Relaxed structures: Fd-3m C(110) on Pna21 BiInO3(010)

6 cells of C(110) on 1 of BiInO3(010), with [1-1-1] along [100]; the film is strained by −3.1% and −4.5% in the plane and +0.5% along its normal. The learned potential PET-MAD placed the film on the substrate, for up to three pairs of terminations. DFT then relaxed up to 6 Å on each side of the interface, with the rest of the substrate held and the rest of the film rigid, and the same atoms of each slab alone.

The interface (Bi14C132H12In14O42), relaxed in r2SCAN+rVV10:
214
Lattice="5.9716 0 0 0 8.3225 0 0 0 48" pbc="T T F"
O 4.521 7.03 7.3
O 4.237 1.939 7.443
O 5.772 4.326 7.819
Bi 3.586 3.946 8.003
Bi 3.062 8.303 7.969
In 0.108 2.243 8.415
In 0.149 6.371 8.362
O 0.465 0.245 8.998
O 2.163 6.227 8.958
O 1.917 2.888 9.222
O 4.623 3.124 9.89
O 3.402 0.262 10.147
O 5.121 6.324 10.271
In 3.037 6.462 10.9
Bi 5.676 0.025 11.041
In 2.985 2.256 10.96
Bi 0.399 4.254 11.02
O 2.676 4.474 11.658
O 0.992 2.202 11.865
O 1.297 7.114 12.061
O 4.215 7.118 12.68
O 3.966 2.22 12.877
O 5.694 4.45 13.131
Bi 2.635 0.013 13.781
In 5.971 2.306 13.776
Bi 3.336 4.175 13.767
In 0.001 6.467 13.772
O 0.278 0.289 14.417
O 2.005 6.381 14.672
O 1.757 2.957 14.868
O 4.743 2.957 15.489
O 4.991 6.381 15.686
O 3.264 0.289 15.94
Bi 5.621 0.013 16.576
In 2.985 2.306 16.581
Bi 0.35 4.175 16.59
In 2.987 6.467 16.585
O 2.708 4.45 17.226
O 0.981 2.22 17.481
O 1.229 7.118 17.677
O 4.215 7.118 18.299
O 3.966 2.22 18.495
O 5.694 4.45 18.749
Bi 2.635 0.013 19.4
In 5.971 2.306 19.394
Bi 3.336 4.175 19.385
In 0.001 6.467 19.39
O 0.278 0.289 20.036
O 2.005 6.381 20.29
O 1.757 2.957 20.486
O 4.761 2.938 21.111
O 4.96 6.426 21.269
O 3.237 0.314 21.56
Bi 0.376 4.19 22.124
In 3.009 2.297 22.24
In 2.938 6.577 22.206
Bi 5.659 8.298 22.188
O 2.759 4.509 22.682
O 1.034 2.3 23.161
O 1.15 7.068 23.27
O 4.241 6.921 23.929
O 4.015 2.353 24.142
O 5.718 4.498 24.259
Bi 3.477 4.425 24.743
In 0.084 2.468 25.046
In 0.029 6.47 25.04
Bi 3.182 0.018 25.437
O 5.669 0.511 25.822
O 1.892 6.25 25.886
O 1.82 3.474 26.135
C 2.071 5.668 27.144
C 0.048 0.113 27.153
C 5.382 3.018 27.172
C 1.423 4.299 27.184
C 4.037 7.043 27.2
C 1.506 0.225 27.308
C 3.434 1.575 27.316
C 5.919 4.346 27.334
C 3.523 5.69 27.317
C 5.497 7.064 27.26
C 4.001 2.855 27.434
C 2.032 1.49 27.492
C 4.002 0.81 28.505
C 5.469 0.846 28.457
C 5.939 2.244 28.482
C 1.435 2.299 28.507
C 1.951 3.666 28.53
C 3.438 3.657 28.51
C 3.983 5.025 28.541
C 5.469 5.027 28.546
C 0.013 6.405 28.509
C 1.504 6.381 28.471
C 3.507 7.75 28.502
C 2.024 7.754 28.487
C 0.004 0.163 29.762
C 1.498 0.151 29.774
C 1.984 1.546 29.789
C 3.482 1.534 29.779
C 3.966 2.929 29.794
C 5.455 2.933 29.769
C 1.478 4.332 29.79
C 5.96 4.33 29.802
C 1.987 5.72 29.776
C 3.477 5.702 29.8
C 3.986 7.09 29.786
C 5.482 7.095 29.782
C 3.973 0.859 31.051
C 5.467 0.853 31.051
C 1.486 2.24 31.051
C 5.964 2.246 31.051
C 1.982 3.633 31.051
C 3.477 3.627 31.051
C 3.973 5.02 31.051
C 5.467 5.014 31.051
C 1.486 6.401 31.051
C 5.964 6.407 31.051
C 1.982 7.794 31.051
C 3.477 7.788 31.051
C 1.486 0.16 32.316
C 5.964 0.165 32.316
C 3.477 1.547 32.316
C 1.982 1.552 32.316
C 3.973 2.939 32.316
C 5.467 2.934 32.316
C 1.486 4.321 32.316
C 5.964 4.327 32.316
C 1.982 5.714 32.316
C 3.477 5.708 32.316
C 3.973 7.101 32.316
C 5.467 7.095 32.316
C 3.973 0.859 33.581
C 5.467 0.853 33.581
C 1.486 2.24 33.581
C 5.964 2.246 33.581
C 1.982 3.633 33.581
C 3.477 3.627 33.581
C 3.973 5.02 33.581
C 5.467 5.014 33.581
C 1.486 6.401 33.581
C 5.964 6.407 33.581
C 1.982 7.794 33.581
C 3.477 7.788 33.581
C 1.486 0.16 34.846
C 5.964 0.165 34.846
C 3.477 1.547 34.846
C 1.982 1.552 34.846
C 3.973 2.939 34.846
C 5.467 2.934 34.846
C 1.486 4.321 34.846
C 5.964 4.327 34.846
C 1.982 5.714 34.846
C 3.477 5.708 34.846
C 3.973 7.101 34.846
C 5.467 7.095 34.846
C 3.973 0.859 36.111
C 5.467 0.853 36.111
C 1.486 2.24 36.111
C 5.964 2.246 36.111
C 1.982 3.633 36.111
C 3.477 3.627 36.111
C 3.973 5.02 36.111
C 5.467 5.014 36.111
C 1.486 6.401 36.111
C 5.964 6.407 36.111
C 1.982 7.794 36.111
C 3.477 7.788 36.111
C 1.487 0.159 37.372
C 5.963 0.165 37.373
C 3.477 1.546 37.372
C 1.982 1.552 37.373
C 3.973 2.939 37.373
C 5.468 2.933 37.372
C 1.487 4.32 37.372
C 5.963 4.326 37.373
C 1.982 5.713 37.373
C 3.477 5.707 37.372
C 3.973 7.1 37.373
C 5.468 7.094 37.372
C 3.973 0.859 38.635
C 5.467 0.853 38.636
C 1.486 2.24 38.636
C 5.964 2.246 38.635
C 1.983 3.633 38.635
C 3.476 3.627 38.636
C 3.973 5.02 38.635
C 5.467 5.014 38.636
C 1.486 6.401 38.636
C 5.964 6.407 38.635
C 1.983 7.794 38.635
C 3.476 7.788 38.636
C 1.48 0.165 39.884
C 5.97 0.159 39.884
C 1.989 1.546 39.884
C 3.47 1.552 39.884
C 3.98 2.933 39.884
C 5.461 2.939 39.884
C 1.48 4.326 39.884
C 5.97 4.32 39.884
C 1.989 5.707 39.884
C 3.47 5.713 39.884
C 3.98 7.094 39.884
C 5.461 7.1 39.884
H 5.623 0.661 40.784
H 3.824 1.052 40.781
H 1.642 2.048 40.784
H 5.815 2.439 40.781
H 3.632 3.435 40.784
H 1.834 3.826 40.781
H 5.623 4.822 40.784
H 3.824 5.213 40.781
H 1.642 6.209 40.784
H 5.815 6.6 40.781
H 3.632 7.596 40.784
H 1.834 7.987 40.781

The strained slab of Fd-3m C(110) alone (C132H12), relaxed in r2SCAN+rVV10:
144
Lattice="5.9716 0 0 0 8.3225 0 0 0 26.88" pbc="T T F"
C 0.029 0.089 6.74
C 1.428 0.214 6.739
C 2.019 1.478 6.74
C 3.418 1.6 6.74
C 4.008 2.864 6.74
C 5.408 2.987 6.739
C 0.028 4.25 6.74
C 1.428 4.374 6.738
C 2.018 5.637 6.739
C 3.418 5.761 6.738
C 4.009 7.024 6.739
C 5.409 7.149 6.739
C 3.977 0.826 7.859
C 5.439 0.862 7.858
C 5.968 2.213 7.858
C 1.458 2.251 7.857
C 1.987 3.602 7.858
C 3.449 3.639 7.857
C 3.979 4.99 7.857
C 5.44 5.025 7.857
C 1.459 6.411 7.857
C 5.969 6.376 7.858
C 1.988 7.763 7.858
C 3.45 7.797 7.858
C 1.476 0.15 9.15
C 5.954 0.156 9.152
C 1.971 1.543 9.151
C 3.465 1.538 9.151
C 3.961 2.93 9.151
C 5.456 2.926 9.151
C 1.476 4.313 9.151
C 5.954 4.317 9.151
C 1.973 5.705 9.151
C 3.466 5.699 9.151
C 3.963 7.091 9.152
C 5.457 7.087 9.15
C 5.457 0.845 10.417
C 3.963 0.85 10.417
C 1.476 2.232 10.417
C 5.953 2.237 10.417
C 1.972 3.625 10.417
C 3.466 3.619 10.417
C 3.963 5.012 10.417
C 5.457 5.006 10.417
C 1.476 6.393 10.417
C 5.953 6.399 10.417
C 1.972 7.786 10.417
C 3.466 7.78 10.417
C 1.476 0.151 11.682
C 5.953 0.157 11.682
C 1.972 1.544 11.682
C 3.466 1.538 11.682
C 3.963 2.931 11.682
C 5.457 2.925 11.682
C 1.476 4.312 11.682
C 5.953 4.318 11.682
C 1.972 5.705 11.682
C 3.466 5.699 11.682
C 3.963 7.092 11.682
C 5.457 7.087 11.682
C 5.457 0.845 12.947
C 3.963 0.85 12.947
C 1.476 2.232 12.947
C 5.953 2.237 12.947
C 1.972 3.625 12.947
C 3.466 3.619 12.947
C 3.963 5.012 12.947
C 5.457 5.006 12.947
C 1.476 6.393 12.947
C 5.953 6.399 12.947
C 1.972 7.786 12.947
C 3.466 7.78 12.947
C 1.476 0.151 14.212
C 5.953 0.157 14.212
C 1.972 1.544 14.212
C 3.466 1.538 14.212
C 3.963 2.931 14.212
C 5.457 2.925 14.212
C 1.476 4.312 14.212
C 5.953 4.318 14.212
C 1.972 5.705 14.212
C 3.466 5.699 14.212
C 3.963 7.092 14.212
C 5.457 7.087 14.212
C 5.457 0.845 15.477
C 3.963 0.85 15.477
C 1.476 2.232 15.477
C 5.953 2.237 15.477
C 1.972 3.625 15.477
C 3.466 3.619 15.477
C 3.963 5.012 15.477
C 5.457 5.006 15.477
C 1.476 6.393 15.477
C 5.953 6.399 15.477
C 1.972 7.786 15.477
C 3.466 7.78 15.477
C 1.476 0.15 16.738
C 5.953 0.157 16.739
C 1.972 1.544 16.739
C 3.467 1.537 16.738
C 3.962 2.931 16.739
C 5.457 2.924 16.738
C 1.476 4.311 16.738
C 5.953 4.318 16.739
C 1.972 5.705 16.739
C 3.467 5.699 16.738
C 3.962 7.092 16.739
C 5.457 7.086 16.738
C 5.457 0.844 18.002
C 3.963 0.85 18.001
C 1.476 2.231 18.002
C 5.953 2.237 18.001
C 1.972 3.624 18.001
C 3.466 3.618 18.002
C 3.963 5.011 18.001
C 5.457 5.005 18.002
C 1.476 6.392 18.002
C 5.953 6.398 18.001
C 1.972 7.785 18.001
C 3.466 7.779 18.002
C 5.96 0.15 19.25
C 1.979 1.538 19.25
C 3.969 2.925 19.25
C 5.96 4.312 19.25
C 1.979 5.699 19.25
C 3.969 7.086 19.25
C 1.469 0.157 19.25
C 3.46 1.544 19.25
C 5.45 2.931 19.25
C 1.469 4.318 19.25
C 3.46 5.705 19.25
C 5.45 7.092 19.25
H 5.613 0.652 20.15
H 3.814 1.043 20.147
H 1.632 2.039 20.15
H 5.805 2.43 20.147
H 3.622 3.426 20.15
H 1.824 3.817 20.147
H 5.613 4.814 20.15
H 3.814 5.204 20.147
H 1.632 6.201 20.15
H 5.805 6.591 20.147
H 3.622 7.588 20.15
H 1.824 7.979 20.147
